Relaxed structures: Fm-3m Au(111) on R-3 ZnTiO3(0001)

3 cells of Au(111) on 1 of ZnTiO3(0001), with [11-2] along [1-210]; the film is strained by +0.7% and +0.7% in the plane and −1.0% along its normal. The learned potential PET-MAD placed the film on the substrate, for up to three pairs of terminations. DFT then relaxed up to 6 Å on each side of the interface, with the rest of the substrate held and the rest of the film rigid, and the same atoms of each slab alone.

The interface (15 Au, 24 O, 8 Ti and 8 Zn atoms), relaxed in r2SCAN+rVV10:
55
Lattice="5.0694 0 0 -2.5347 4.3902 0 0 0 43.2" pbc="T T F"
Zn 2.531 4.39 7.377
O 3.213 0.046 7.609
O 0.966 1.579 7.61
O 3.417 2.761 7.61
Ti -0.003 2.925 8.435
Ti 2.533 1.462 8.921
O -0.863 1.6 9.788
O 1.575 2.839 9.791
O -0.716 4.333 9.79
Zn 2.534 4.388 10.651
Zn 0 2.926 11.369
O 3.517 0.088 12.211
O 0.852 1.301 12.211
O 3.235 3.002 12.211
Ti 2.535 1.463 13.026
Ti 0 0 13.587
O 1.682 0.163 14.403
O 4.087 1.375 14.403
O 1.835 2.852 14.403
Zn 0 2.927 15.235
Zn 2.535 1.463 15.986
O 0.7 1.538 16.818
O -1.553 3.015 16.818
O 0.852 4.227 16.818
Ti 0 0 17.634
Ti 0 2.927 18.195
O -0.7 1.389 19.01
O 1.682 3.09 19.01
O -0.982 4.302 19.01
Zn 2.534 1.464 19.826
Zn 5.068 0.001 20.592
O 3.234 0.055 21.425
O 0.962 1.562 21.426
O 3.403 2.776 21.425
Ti -0.002 2.928 22.318
Ti 2.533 1.464 22.737
O -0.884 1.605 23.594
O 1.585 2.825 23.595
O -0.706 4.353 23.594
Zn 5.067 0.001 24.19
Au 4.2 1.447 26.345
Au 1.66 2.893 26.337
Au -0.857 4.361 26.345
Au 3.373 0.003 28.689
Au 0.843 1.468 28.695
Au 3.375 2.928 28.689
Au 0.008 0.023 31.02
Au 2.543 1.486 31.02
Au 0.008 2.949 31.02
Au 1.699 0.018 33.366
Au -0.835 1.482 33.366
Au 1.699 2.945 33.366
Au 3.391 0.019 35.765
Au 0.856 1.482 35.765
Au -1.679 2.946 35.765

The slab of R-3 ZnTiO3(0001) alone (24 O, 8 Ti and 8 Zn atoms), relaxed in r2SCAN+rVV10:
40
Lattice="5.0694 0 0 -2.5347 4.3902 0 0 0 30.24" pbc="T T F"
Zn 2.531 4.39 6.885
O 3.213 0.046 7.116
O 0.966 1.579 7.117
O 3.417 2.761 7.117
Ti -0.003 2.925 7.942
Ti 2.533 1.462 8.428
O -0.863 1.6 9.295
O 1.575 2.839 9.298
O -0.716 4.333 9.297
Zn 2.534 4.388 10.158
Zn 0 2.926 10.876
O 3.517 0.088 11.718
O 0.852 1.301 11.718
O 3.235 3.002 11.718
Ti 2.535 1.463 12.533
Ti 0 0 13.095
O 1.682 0.163 13.91
O 4.087 1.375 13.91
O 1.835 2.852 13.91
Zn 0 2.927 14.742
Zn 2.535 1.463 15.493
O 0.7 1.538 16.326
O -1.553 3.015 16.326
O 0.852 4.227 16.326
Ti 0 0 17.141
Ti 0 2.927 17.702
O -0.7 1.389 18.517
O 1.682 3.09 18.517
O -0.982 4.302 18.517
Zn 2.535 1.464 19.36
Zn 0 0.001 20.073
O 3.248 0.059 20.944
O 0.96 1.549 20.944
O 3.395 2.786 20.944
Ti 0 2.928 21.818
Ti 2.534 1.465 22.295
O -0.885 1.628 23.12
O 1.569 2.812 23.12
O -0.684 4.345 23.12
Zn 0 0.002 23.353

The strained slab of Fm-3m Au(111) alone (15 Au atoms), relaxed in r2SCAN+rVV10:
15
Lattice="5.0694 0 0 -2.5347 4.3902 0 0 0 23.04" pbc="T T F"
Au 4.201 1.432 6.824
Au 1.666 2.895 6.823
Au -0.869 4.359 6.824
Au 0.828 1.442 9.198
Au 3.362 2.905 9.198
Au 0.828 4.369 9.198
Au 2.526 1.453 11.526
Au -0.009 2.916 11.526
Au 2.525 4.38 11.526
Au 4.217 1.448 13.871
Au 1.682 2.912 13.871
Au -0.853 4.375 13.871
Au 0.839 1.449 16.271
Au 3.374 2.912 16.271
Au 0.839 4.376 16.271
